Relaxed structures from a DFT study of an O vacancy holding one H in amorphous Ga-Zn oxide (Ga:Zn = 2:1)

They can include metastable forms and reference structures, such as a clean host or a free molecule. Learned potentials proposed many of the starting structures, and made any amorphous part.

A periodic cell (Ga48HO95Zn24, charge +1), relaxed in r2SCAN:
168
Lattice="12.9038 0 0 0 12.9038 0 0 0 12.9038" pbc="T T T"
O 6.688 6.341 0.032
Zn 9.995 9.167 0.136
O 9.039 0.277 0.194
Ga 5.596 2.693 0.155
O 10.915 2.728 0.172
Zn 2.502 4.66 0.192
Ga 9.118 3.3 0.349
Ga 12.188 10.881 0.299
O 5.819 0.728 0.366
O 9.383 5.131 0.381
Ga 4.76 9.353 0.476
O 0.785 3.731 0.596
O 4.311 11.105 0.578
O 3.769 3.068 0.752
O 1.819 0.723 1.04
O 9.009 10.486 1.14
O 11.525 12.509 1.086
O 11.909 6.271 1.188
O 6.4 8.976 1.298
O 11.611 9.441 1.332
Ga 1.885 7.737 1.523
Ga 9.713 12.116 1.541
O 3.652 8.381 1.623
Ga 5.236 12.306 1.592
Ga 6.994 7.2 1.676
O 8.81 7.404 1.71
O 2.036 5.92 1.784
Ga 10.183 6.21 1.905
Zn 12.877 0.76 1.991
O 5.988 3.122 1.975
Zn 0.289 4.942 2.035
O 8.981 2.605 2.073
Ga 7.597 10.064 2.144
O 6.8 11.744 2.417
Ga 4.204 3.318 2.53
Ga 2.544 0.573 2.745
Zn 10.699 3.072 2.676
O 1.009 8.593 2.904
O 12.336 2.335 3.035
Ga 7.483 2.968 3.05
Ga 12.131 9.081 3.026
O 4.079 12.509 3.023
O 5.93 6.932 3.113
O 10.38 4.935 3.22
Ga 4.521 8.09 3.279
O 9.41 12.323 3.325
O 0.978 12.821 3.432
O 3.099 2.199 3.499
O 4.172 4.72 3.623
O 10.926 7.745 3.594
Zn 2.475 5.583 3.824
O 8.028 9.396 3.826
Ga 7.673 12.629 3.845
O 7.628 4.548 3.922
O 7.148 1.443 4.045
O 0.614 4.785 3.988
O 5.048 9.71 4.016
O 11.978 10.599 4.114
Zn 5.864 5.315 4.347
O 3.131 7.419 4.289
Zn 3.807 11.216 4.534
Ga 0.189 3.033 4.572
Ga 9.418 8.284 4.555
Zn 12.196 6.323 4.685
Ga 9.282 5.12 4.79
Ga 1.779 8.729 4.789
O 1.934 10.612 4.784
Zn 10.277 11.213 4.754
Ga 0.437 11.717 4.781
O 8.516 6.803 5.049
Ga 6.602 9.898 4.993
O 7.131 11.633 5.311
Ga 3.065 2.34 5.41
O 0.475 7.597 5.384
O 1.319 1.836 5.469
Zn 6.183 1.794 5.655
O 10.905 5.575 5.824
O 4.334 1.171 5.924
O 9.872 9.488 5.909
O 12.09 2.893 6.113
O 9.201 3.701 6.129
O 5.278 6.168 6.087
O 9.583 12.353 6.112
O 6.226 3.602 6.193
O 3.055 3.99 6.176
Zn 7.066 6.903 6.3
O 12.541 12.578 6.254
Zn 3.701 7.165 6.364
O 6.626 8.79 6.439
O 4.433 11.295 6.443
O 2.716 8.805 6.528
Ga 10.915 4.065 6.87
Ga 0.236 1.383 6.985
Ga 7.948 12.256 7.032
Zn 4.819 4.5 7.094
O 6.677 0.679 7.197
Ga 7.714 3.895 7.18
Ga 4.924 12.902 7.248
Zn 0.783 7.369 7.294
Ga 10.809 12.66 7.429
O 2.386 6.374 7.517
Ga 10.749 9.451 7.482
Ga 3.331 10.208 7.472
O 7.621 5.684 7.715
O 12.484 8.897 7.715
Ga 2.308 4.612 7.785
O 11.526 1.305 8.087
Ga 6.37 9.344 8.142
O 7.089 11.029 8.225
O 1.43 1.2 8.399
O 11.219 11.094 8.378
O 2.064 11.158 8.354
O 9.055 0.021 8.522
O 0.789 3.988 8.512
Zn 0.327 10.55 8.518
O 10.86 4.276 8.701
O 4.6 9.376 8.69
O 7.816 3.078 8.794
O 3.85 4.106 8.757
O 4.417 0.051 8.964
O 12.743 6.594 8.984
O 10.246 8.507 9.066
O 7.314 8.179 9.289
Zn 2.494 12.763 9.331
Ga 8.298 1.43 9.38
Ga 7.177 6.259 9.367
Ga 12.431 4.881 9.519
Ga 12.039 8.139 9.549
Zn 1.449 2.539 9.728
Zn 9.271 4.034 9.812
Ga 11.332 1.623 9.862
Ga 7.219 11.519 10.043
O 5.607 5.87 10.135
Ga 8.819 8.828 10.216
O 0.277 9.404 10.196
Zn 10.586 11.37 10.341
O 8.761 10.633 10.443
O 9.652 2.194 10.471
O 8.5 5.629 10.507
Ga 4.519 9.756 10.509
O 7.181 0.443 10.583
Zn 4.774 0.988 10.557
O 12.536 2.779 10.621
Ga 4.062 4.125 10.585
O 11.493 0.093 10.848
O 5.844 10.867 10.974
O 5.183 2.745 11.234
O 2.418 3.309 11.159
O 2.91 10.197 11.179
O 2.963 0.401 11.258
O 12.322 5.251 11.406
H 11.558 7.774 11.45
Ga 1.336 9.422 11.653
Ga 5.215 6.582 11.76
O 9.009 8.007 11.845
O 4.824 8.378 11.808
O 11.069 10.355 11.883
O 3.837 5.42 11.96
Ga 8.442 6.295 12.213
Ga 12.374 3.597 12.267
Ga 7.484 0.83 12.396
Zn 10.804 0.849 12.432
Ga 12.418 6.84 12.403
Zn 2.463 1.896 12.529
O 7.548 2.7 12.52
Zn 2.693 11.837 12.484
O 1.133 7.828 12.682
O 1.054 10.793 12.887

A periodic cell (Ga48HO95Zn24, charge +1), relaxed in HSE06:
168
Lattice="12.9038 0 0 0 12.9038 0 0 0 12.9038" pbc="T T T"
O 6.692 6.349 0.021
Zn 9.999 9.182 0.131
O 9.034 0.278 0.209
Ga 5.592 2.676 0.165
O 10.904 2.73 0.158
Zn 2.503 4.652 0.187
Ga 12.194 10.889 0.301
O 5.822 0.717 0.373
Ga 9.113 3.282 0.35
O 9.362 5.113 0.359
Ga 4.767 9.343 0.473
O 0.767 3.752 0.583
O 4.331 11.095 0.565
O 3.77 3.064 0.759
O 1.798 0.748 1.069
O 9 10.488 1.14
O 11.523 12.51 1.089
O 11.884 6.262 1.173
O 6.403 8.977 1.301
O 11.609 9.473 1.348
Ga 1.882 7.749 1.524
Ga 9.715 12.109 1.541
O 3.647 8.396 1.622
Ga 5.234 12.295 1.593
Ga 6.995 7.202 1.663
O 8.809 7.378 1.707
O 2.032 5.934 1.773
Ga 10.153 6.158 1.859
Zn 12.873 0.764 2.017
O 5.98 3.108 1.981
Zn 0.287 4.957 2.027
O 8.968 2.612 2.077
Ga 7.596 10.066 2.148
O 6.794 11.739 2.423
Ga 4.2 3.307 2.534
Zn 10.673 3.061 2.715
Ga 2.541 0.573 2.753
O 1.002 8.59 2.908
Ga 12.132 9.101 3.033
O 4.066 12.492 3.008
O 12.312 2.333 3.063
Ga 7.472 2.964 3.055
O 5.915 6.931 3.082
O 10.351 4.934 3.209
Ga 4.523 8.098 3.271
O 9.401 12.315 3.32
O 3.119 2.184 3.513
O 0.985 12.828 3.453
O 4.155 4.713 3.615
O 10.945 7.778 3.629
Zn 2.47 5.599 3.799
O 8.033 9.391 3.822
Ga 7.671 12.626 3.845
O 7.613 4.539 3.932
O 7.151 1.437 4.045
O 0.606 4.789 3.977
O 5.06 9.703 4.021
O 11.983 10.613 4.125
Zn 5.846 5.328 4.325
O 3.138 7.429 4.281
Zn 3.806 11.204 4.534
Ga 0.181 3.049 4.579
Ga 9.425 8.287 4.563
Zn 12.187 6.356 4.687
Ga 9.271 5.129 4.784
Ga 1.785 8.728 4.793
O 1.931 10.605 4.784
Zn 10.276 11.221 4.757
Ga 0.442 11.719 4.789
O 8.515 6.81 5.045
Ga 6.614 9.892 4.991
O 7.148 11.622 5.308
Ga 3.061 2.346 5.419
O 0.507 7.58 5.397
O 1.314 1.864 5.474
Zn 6.182 1.788 5.657
O 10.9 5.574 5.805
O 4.329 1.179 5.927
O 9.871 9.492 5.916
O 12.093 2.907 6.123
O 9.201 3.715 6.125
O 5.287 6.165 6.076
O 9.587 12.36 6.119
O 6.232 3.584 6.216
O 3.061 3.984 6.203
Zn 7.07 6.905 6.306
O 12.549 12.584 6.259
Zn 3.707 7.163 6.362
O 6.63 8.795 6.441
O 4.424 11.304 6.447
O 2.734 8.811 6.523
Ga 10.911 4.078 6.859
Ga 0.231 1.388 6.982
Ga 7.952 12.256 7.032
Zn 4.825 4.497 7.092
Ga 4.919 0.005 7.242
O 6.673 0.66 7.185
Ga 7.718 3.894 7.18
Zn 0.807 7.374 7.304
Ga 10.808 12.666 7.433
O 2.413 6.382 7.542
Ga 10.751 9.462 7.482
Ga 3.34 10.207 7.475
O 7.619 5.68 7.715
O 12.482 8.904 7.71
Ga 2.327 4.624 7.807
O 11.525 1.305 8.09
Ga 6.382 9.349 8.141
O 7.109 11.025 8.228
O 1.415 1.212 8.4
O 2.075 11.145 8.365
O 11.221 11.099 8.373
O 9.054 0.027 8.519
O 0.806 4.017 8.535
Zn 0.332 10.546 8.521
O 10.868 4.299 8.688
O 4.614 9.376 8.686
O 7.835 3.067 8.784
O 3.86 4.112 8.775
O 4.408 0.083 8.95
O 12.747 6.609 8.982
O 10.252 8.519 9.064
O 7.333 8.184 9.278
Zn 2.492 12.777 9.303
Ga 8.309 1.428 9.389
Ga 7.188 6.268 9.362
Ga 12.43 4.902 9.51
Ga 12.038 8.149 9.53
Zn 1.427 2.553 9.733
Zn 9.279 4.038 9.791
Ga 11.331 1.621 9.862
Ga 7.228 11.514 10.043
O 5.621 5.896 10.124
Ga 8.827 8.826 10.215
O 0.272 9.398 10.197
Zn 10.59 11.367 10.342
O 8.762 10.626 10.45
O 9.657 2.201 10.464
O 8.503 5.63 10.498
Ga 4.527 9.73 10.505
O 7.204 0.431 10.591
Zn 4.756 0.981 10.563
O 12.527 2.772 10.627
Ga 4.051 4.101 10.598
O 11.479 0.098 10.849
O 5.84 10.859 10.945
O 5.18 2.734 11.247
O 2.42 3.287 11.171
O 2.918 10.145 11.185
O 2.957 0.384 11.261
O 12.314 5.253 11.393
H 11.548 7.782 11.463
Ga 1.327 9.408 11.65
Ga 5.218 6.573 11.748
O 9.02 8.001 11.839
O 4.843 8.369 11.811
O 11.081 10.359 11.887
O 3.846 5.409 11.95
Ga 8.436 6.295 12.197
Ga 12.36 3.603 12.259
Ga 7.482 0.822 12.402
Zn 10.799 0.845 12.439
Ga 12.413 6.835 12.398
Zn 2.714 11.793 12.45
Zn 2.461 1.873 12.539
O 7.541 2.685 12.531
O 1.121 7.827 12.688
O 1.052 10.789 12.866

A periodic cell (Ga48HO95Zn24, net moment 1 μB), relaxed in r2SCAN:
168
Lattice="12.9038 0 0 0 12.9038 0 0 0 12.9038" pbc="T T T"
O 10.842 2.521 0.097
Ga 5.594 2.733 0.162
O 9.304 5.044 0.206
O 8.987 0.081 0.294
Ga 9.132 3.21 0.339
Zn 9.976 8.826 0.298
O 5.766 0.754 0.435
O 0.972 3.376 0.49
Ga 4.738 9.367 0.482
O 4.331 11.132 0.515
O 3.793 3.123 0.724
O 11.338 7.398 0.744
Ga 12.306 10.816 0.702
O 1.884 0.624 1.051
O 11.737 4.736 1.209
O 6.408 8.988 1.234
O 11.547 12.492 1.243
O 1.743 5.973 1.321
Ga 1.803 7.776 1.31
O 9.268 10.254 1.47
Ga 10.309 6.062 1.588
Ga 6.975 7.18 1.611
O 8.775 7.258 1.588
O 3.593 8.371 1.556
Ga 5.244 12.286 1.595
Ga 9.75 12.014 1.66
O 5.98 3.243 2.005
Zn 12.899 0.813 2.074
Zn 0.584 4.621 2.091
Ga 7.613 10.013 2.141
O 9.057 2.791 2.151
O 6.861 11.726 2.331
Ga 4.149 3.424 2.505
Zn 10.866 3.426 2.523
Ga 2.613 0.541 2.729
O 0.962 8.699 2.702
O 5.868 6.921 3.022
Ga 12.126 9.266 3.024
O 4.127 12.459 3.05
O 12.259 2.299 3.134
Ga 7.503 3.038 3.064
Ga 4.436 8.043 3.21
O 10.418 5.258 3.316
O 9.395 12.333 3.419
O 3.115 2.185 3.466
O 10.873 8.042 3.521
O 1.057 12.831 3.472
O 4.037 4.803 3.634
O 7.885 9.319 3.83
Ga 7.636 12.637 3.808
O 7.098 1.452 3.989
O 7.609 4.594 4.015
O 4.987 9.67 3.958
O 0.678 4.654 4.069
O 11.989 10.755 4.149
Zn 5.809 5.329 4.245
O 3.067 7.444 4.263
Zn 12.066 6.321 4.46
Ga 9.384 8.389 4.522
Ga 1.713 8.696 4.622
Zn 3.824 11.187 4.559
Ga 0.105 2.956 4.673
Zn 2.469 5.321 4.698
Ga 9.29 5.229 4.829
O 1.971 10.537 4.765
Ga 0.542 11.733 4.822
Zn 10.308 11.361 4.897
Ga 6.505 9.857 4.987
O 8.556 6.906 5.146
O 0.278 7.718 5.144
O 7.064 11.609 5.249
Ga 2.997 2.156 5.358
O 1.243 1.748 5.547
Zn 6.069 1.704 5.593
O 4.247 0.965 5.836
O 10.984 5.644 5.868
O 9.786 9.626 5.878
O 5.211 6.164 6.009
O 3.11 3.783 6.149
O 6.203 3.483 6.204
O 9.241 3.794 6.166
O 9.504 12.483 6.241
O 12.063 2.848 6.257
Zn 7.008 6.922 6.257
Zn 3.709 7.256 6.274
O 6.438 8.772 6.447
O 12.785 12.38 6.435
O 4.402 11.186 6.486
O 2.105 6.068 6.632
O 2.544 8.694 6.663
Ga 10.957 4.156 6.918
Zn 4.858 4.499 7.039
Zn 0.719 7.441 7.046
Ga 7.793 12.221 6.965
Ga 0.167 1.286 7.103
Ga 7.702 3.85 7.144
O 6.536 0.621 7.164
Ga 4.804 12.832 7.284
Ga 10.674 9.489 7.439
Ga 3.249 10.135 7.517
O 7.472 5.64 7.639
O 12.472 9.037 7.572
Ga 2.268 4.573 7.665
Ga 10.424 12.708 7.81
Zn 0.193 10.915 7.98
O 11.45 1.235 8.23
Ga 6.317 9.339 8.18
O 7.201 10.934 8.193
O 2.018 11.179 8.319
O 11.086 11.104 8.383
O 1.321 1.207 8.547
O 0.813 4.073 8.57
O 8.769 0.006 8.683
O 3.827 4.383 8.668
O 10.939 4.485 8.739
O 4.548 9.388 8.732
O 7.834 3.107 8.796
O 0.108 6.776 8.899
O 10.272 8.445 8.946
O 4.317 0.108 8.999
O 7.346 8.157 9.214
Ga 7.163 6.253 9.304
Ga 12.151 8.305 9.4
Zn 2.4 12.717 9.429
Ga 12.524 5.097 9.533
Ga 8.216 1.516 9.561
Zn 1.363 2.61 9.833
Zn 9.358 4.067 9.783
Ga 11.384 1.606 10.044
Ga 7.509 11.547 9.986
O 5.578 5.936 10.085
Ga 8.868 8.793 10.137
O 12.895 9.841 10.148
O 8.459 5.611 10.432
Zn 4.607 1.175 10.536
O 9.668 2.238 10.477
Ga 4.13 4.274 10.511
Ga 4.528 9.945 10.524
O 9.016 10.589 10.45
Zn 11.01 11.019 10.595
O 7.194 0.416 10.701
O 12.516 2.816 10.785
O 6.098 10.747 10.815
O 11.457 12.884 10.907
H 11.62 7.763 10.978
O 2.866 10.456 11.048
O 2.521 3.432 11.07
O 5.239 2.86 11.191
O 2.867 0.545 11.288
O 12.47 5.348 11.423
Ga 1.239 9.716 11.483
Ga 5.172 6.715 11.687
O 8.95 7.98 11.761
O 4.714 8.493 11.767
O 3.814 5.553 11.873
Ga 8.369 6.281 12.142
Ga 12.396 7.046 12.203
O 11.176 10.158 12.37
Ga 7.447 0.731 12.515
Zn 10.785 0.667 12.52
Ga 12.27 3.717 12.496
O 1.075 8.082 12.464
Zn 2.315 2.041 12.591
O 7.536 2.593 12.592
Zn 2.657 12.015 12.591
Zn 2.402 4.719 12.832
O 6.612 6.38 12.851
O 1.055 10.905 12.902

A periodic cell (Ga48HO95Zn24, net moment 1 μB), relaxed in HSE06:
168
Lattice="12.9038 0 0 0 12.9038 0 0 0 12.9038" pbc="T T T"
O 1.048 10.89 0.002
O 10.83 2.531 0.086
Ga 5.594 2.723 0.164
O 9.291 5.042 0.208
O 8.981 0.083 0.313
Ga 9.124 3.213 0.343
Zn 9.97 8.817 0.298
O 5.773 0.748 0.44
O 0.971 3.388 0.473
Ga 4.737 9.368 0.481
O 4.339 11.13 0.52
O 3.799 3.123 0.728
O 11.327 7.381 0.734
Ga 12.298 10.821 0.691
O 1.879 0.622 1.064
O 11.731 4.73 1.202
O 6.403 8.993 1.243
O 11.542 12.484 1.248
O 1.762 5.973 1.33
Ga 1.803 7.771 1.308
O 9.256 10.254 1.465
Ga 10.299 6.053 1.58
Ga 6.973 7.186 1.597
O 8.768 7.253 1.58
O 3.588 8.382 1.556
Ga 5.247 12.283 1.598
Ga 9.748 12.005 1.661
O 5.978 3.224 2.008
Zn 12.894 0.8 2.098
O 9.049 2.794 2.148
Zn 0.58 4.629 2.076
Ga 7.611 10.013 2.147
O 6.857 11.721 2.342
Ga 4.154 3.413 2.507
Zn 10.861 3.424 2.517
Ga 2.616 0.539 2.733
O 0.963 8.692 2.698
O 5.859 6.922 2.996
O 4.124 12.454 3.043
O 12.251 2.301 3.141
Ga 7.501 3.029 3.066
Ga 12.137 9.254 3.058
Ga 4.441 8.05 3.201
O 10.398 5.252 3.302
O 9.389 12.321 3.416
O 3.125 2.177 3.469
O 10.876 8.04 3.536
O 1.067 12.838 3.489
O 4.035 4.79 3.631
O 7.893 9.314 3.83
Ga 7.637 12.631 3.813
O 7.106 1.444 3.992
O 7.598 4.579 4.02
O 4.999 9.663 3.97
O 0.674 4.652 4.063
Zn 5.803 5.343 4.229
O 11.998 10.757 4.151
O 3.082 7.457 4.263
Zn 12.067 6.334 4.474
Ga 9.385 8.38 4.53
Ga 1.724 8.695 4.607
Zn 3.831 11.177 4.561
Ga 0.094 2.964 4.672
Zn 2.468 5.31 4.697
Ga 9.282 5.224 4.817
O 1.976 10.529 4.753
Ga 0.552 11.725 4.819
Zn 10.305 11.357 4.895
Ga 6.519 9.849 4.989
O 8.553 6.899 5.142
O 0.286 7.738 5.142
O 7.073 11.597 5.25
Ga 2.991 2.164 5.358
O 1.238 1.771 5.547
Zn 6.074 1.703 5.595
O 4.243 0.984 5.837
O 10.975 5.635 5.85
O 9.8 9.615 5.877
O 5.222 6.168 6
O 6.208 3.469 6.231
O 3.104 3.786 6.155
O 9.236 3.803 6.167
O 9.503 12.475 6.245
O 12.06 2.853 6.258
Zn 7.016 6.923 6.275
Zn 3.713 7.259 6.269
O 12.814 12.379 6.43
O 6.448 8.777 6.455
O 4.381 11.204 6.498
O 2.115 6.075 6.626
O 2.555 8.703 6.672
Ga 10.95 4.159 6.908
Zn 4.857 4.503 7.025
Zn 0.753 7.477 7.049
Ga 7.792 12.217 6.968
Ga 0.165 1.289 7.095
O 6.53 0.604 7.153
Ga 7.705 3.851 7.151
Ga 4.793 12.85 7.28
Ga 10.678 9.497 7.441
Ga 3.25 10.14 7.531
O 12.473 9.052 7.574
Ga 2.277 4.591 7.668
O 7.471 5.636 7.651
Ga 10.414 12.71 7.811
Zn 0.196 10.928 7.962
O 11.455 1.221 8.229
Ga 6.325 9.344 8.185
O 7.207 10.934 8.199
O 2.018 11.165 8.349
O 11.085 11.109 8.372
O 1.311 1.229 8.537
O 0.825 4.11 8.583
O 8.765 0.013 8.671
O 3.831 4.406 8.668
O 10.947 4.503 8.724
O 4.557 9.389 8.732
O 7.853 3.097 8.791
O 0.117 6.8 8.899
O 10.279 8.454 8.944
O 4.296 0.163 8.981
O 7.356 8.156 9.208
Ga 7.171 6.254 9.31
Ga 12.156 8.321 9.393
Zn 2.389 12.742 9.406
Ga 12.521 5.13 9.519
Ga 8.229 1.513 9.567
Zn 1.345 2.636 9.828
Zn 9.368 4.068 9.769
Ga 11.388 1.596 10.041
Ga 7.506 11.541 9.992
O 5.589 5.943 10.086
Ga 8.874 8.789 10.133
O 12.891 9.834 10.166
O 8.46 5.605 10.433
O 9.011 10.582 10.442
Zn 4.555 1.201 10.542
O 9.681 2.239 10.463
Ga 4.13 4.273 10.506
Ga 4.528 9.924 10.526
Zn 11.006 11.021 10.602
O 7.233 0.402 10.711
O 12.515 2.795 10.794
O 6.082 10.753 10.801
O 11.442 12.887 10.916
H 11.601 7.761 10.975
O 2.544 3.405 11.063
O 2.874 10.412 11.077
O 5.242 2.865 11.197
O 2.844 0.531 11.293
O 12.457 5.348 11.409
Ga 1.237 9.7 11.491
Ga 5.175 6.708 11.683
O 8.947 7.973 11.752
O 4.736 8.486 11.774
O 3.81 5.557 11.853
Ga 8.368 6.279 12.138
Ga 12.384 7.043 12.194
O 11.167 10.154 12.377
Ga 7.449 0.728 12.519
Zn 10.77 0.673 12.528
Ga 12.266 3.716 12.488
O 1.063 8.069 12.47
Zn 2.304 2.034 12.599
O 7.534 2.586 12.599
Zn 2.652 11.998 12.591
Zn 2.422 4.714 12.839
O 6.614 6.384 12.844

A periodic cell (Ga48HO95Zn24, charge -1), relaxed in r2SCAN:
168
Lattice="12.9038 0 0 0 12.9038 0 0 0 12.9038" pbc="T T T"
O 10.859 2.491 0.022
Ga 5.612 2.683 0.147
O 9.303 5.007 0.16
Zn 9.997 8.847 0.242
O 8.998 0.058 0.26
Ga 9.158 3.168 0.292
O 5.77 0.706 0.41
O 0.969 3.348 0.45
Ga 4.693 9.334 0.488
O 4.286 11.1 0.559
O 3.809 3.077 0.708
O 11.294 7.372 0.726
Ga 12.268 10.682 0.801
O 1.897 0.615 1.104
O 11.732 4.703 1.191
O 6.377 8.969 1.224
O 11.537 12.49 1.222
O 1.788 5.922 1.335
Ga 1.774 7.732 1.387
O 9.219 10.242 1.404
Ga 10.29 6.02 1.548
O 8.751 7.212 1.536
Ga 6.954 7.162 1.59
O 3.575 8.341 1.596
Ga 9.76 11.984 1.629
Ga 5.215 12.272 1.602
O 6.011 3.183 1.973
Zn 12.872 0.756 2.096
O 9.088 2.754 2.109
Zn 0.577 4.576 2.065
Ga 7.589 10.004 2.112
O 6.832 11.71 2.339
Ga 4.19 3.39 2.476
Zn 10.873 3.422 2.538
Ga 2.6 0.574 2.8
Ga 12.129 9.391 2.848
O 0.924 8.5 2.852
Ga 7.539 3.013 3.023
O 5.896 6.912 3.033
O 12.254 2.281 3.134
O 4.128 12.49 3.079
Ga 4.447 8.003 3.238
O 10.395 5.254 3.272
O 9.391 12.289 3.393
O 3.126 2.229 3.496
O 1.041 12.884 3.545
O 4.13 4.78 3.581
O 10.983 8.091 3.62
O 7.907 9.325 3.804
Ga 7.643 12.622 3.797
O 7.128 1.447 3.981
O 0.758 4.59 4.008
O 7.638 4.576 3.955
O 4.99 9.646 3.963
Zn 5.859 5.315 4.273
O 3.11 7.347 4.304
O 12 10.699 4.262
Zn 2.489 5.407 4.436
Zn 11.996 6.521 4.514
Ga 9.416 8.404 4.51
Zn 3.784 11.136 4.519
O 1.939 10.505 4.639
Ga 0.121 2.956 4.66
Ga 1.719 8.63 4.691
Ga 9.289 5.222 4.788
Ga 0.533 11.709 4.845
Zn 10.32 11.349 4.895
Ga 6.528 9.861 4.961
O 8.561 6.911 5.088
O 7.068 11.61 5.246
O 0.578 7.352 5.342
Ga 2.991 2.399 5.388
O 1.29 1.824 5.597
Zn 6.104 1.775 5.57
O 10.951 5.627 5.823
O 9.738 9.617 5.908
O 4.246 1.26 5.964
O 5.267 6.196 6.008
O 6.2 3.576 6.144
O 9.219 3.78 6.136
O 2.975 4.118 6.079
O 12.04 2.837 6.218
Zn 7.053 6.954 6.247
O 9.509 12.48 6.222
Zn 3.76 7.279 6.383
O 6.45 8.798 6.437
O 4.349 11.337 6.434
O 2.65 8.828 6.509
O 12.818 12.394 6.464
Ga 10.939 4.141 6.881
Zn 4.847 4.565 7.034
Ga 7.793 12.248 6.958
O 6.544 0.664 7.128
Ga 0.183 1.296 7.104
Ga 7.692 3.889 7.125
Ga 4.779 0.051 7.268
Zn 0.823 7.389 7.255
Ga 10.685 9.488 7.432
Ga 3.272 10.22 7.476
O 7.544 5.683 7.634
O 2.488 6.426 7.551
O 12.476 9.005 7.571
Ga 2.34 4.671 7.816
Ga 10.438 12.716 7.787
Zn 0.195 10.885 8.02
O 11.44 1.261 8.2
Ga 6.31 9.366 8.164
O 7.158 10.978 8.19
O 2.017 11.175 8.342
O 11.085 11.106 8.379
O 0.818 4.067 8.539
O 8.772 0.036 8.64
O 1.306 1.181 8.574
O 3.912 4.072 8.656
O 10.899 4.438 8.706
O 4.541 9.438 8.701
O 7.771 3.121 8.77
O 10.242 8.464 8.944
O 4.323 0.083 9.002
O 12.863 6.711 8.953
O 7.325 8.189 9.207
Ga 7.154 6.285 9.287
Ga 12.096 8.281 9.43
Ga 8.183 1.526 9.52
Zn 2.399 12.706 9.455
Ga 12.482 4.994 9.562
Zn 9.303 4.087 9.75
Zn 1.364 2.603 9.812
Ga 11.339 1.655 10.008
O 5.542 5.963 10.006
Ga 7.451 11.544 9.989
Ga 8.846 8.823 10.133
O 0.007 9.8 10.123
O 9.621 2.263 10.443
O 8.426 5.626 10.429
O 8.976 10.619 10.433
Ga 4.147 4.182 10.501
Ga 4.492 9.93 10.516
Zn 4.626 1.109 10.557
Zn 10.996 11.053 10.591
O 7.167 0.415 10.67
O 12.467 2.919 10.689
O 11.458 0.025 10.843
O 6.05 10.75 10.839
H 11.587 7.794 11.026
O 2.514 3.397 11.068
O 2.846 10.429 11.075
O 5.259 2.802 11.191
O 2.876 0.51 11.317
O 12.472 5.353 11.446
Ga 1.2 9.719 11.51
Ga 5.158 6.694 11.638
O 8.924 7.991 11.745
O 3.849 5.48 11.847
O 4.681 8.468 11.762
Ga 8.364 6.289 12.15
Ga 12.389 7.046 12.21
O 11.161 10.199 12.324
Zn 10.846 0.608 12.517
Ga 7.458 0.695 12.492
Ga 12.263 3.715 12.479
O 1.049 8.085 12.532
Zn 2.318 2.002 12.606
O 7.548 2.554 12.575
Zn 2.606 11.993 12.638
Zn 2.408 4.693 12.811
O 6.591 6.371 12.821
O 0.978 10.943 12.87
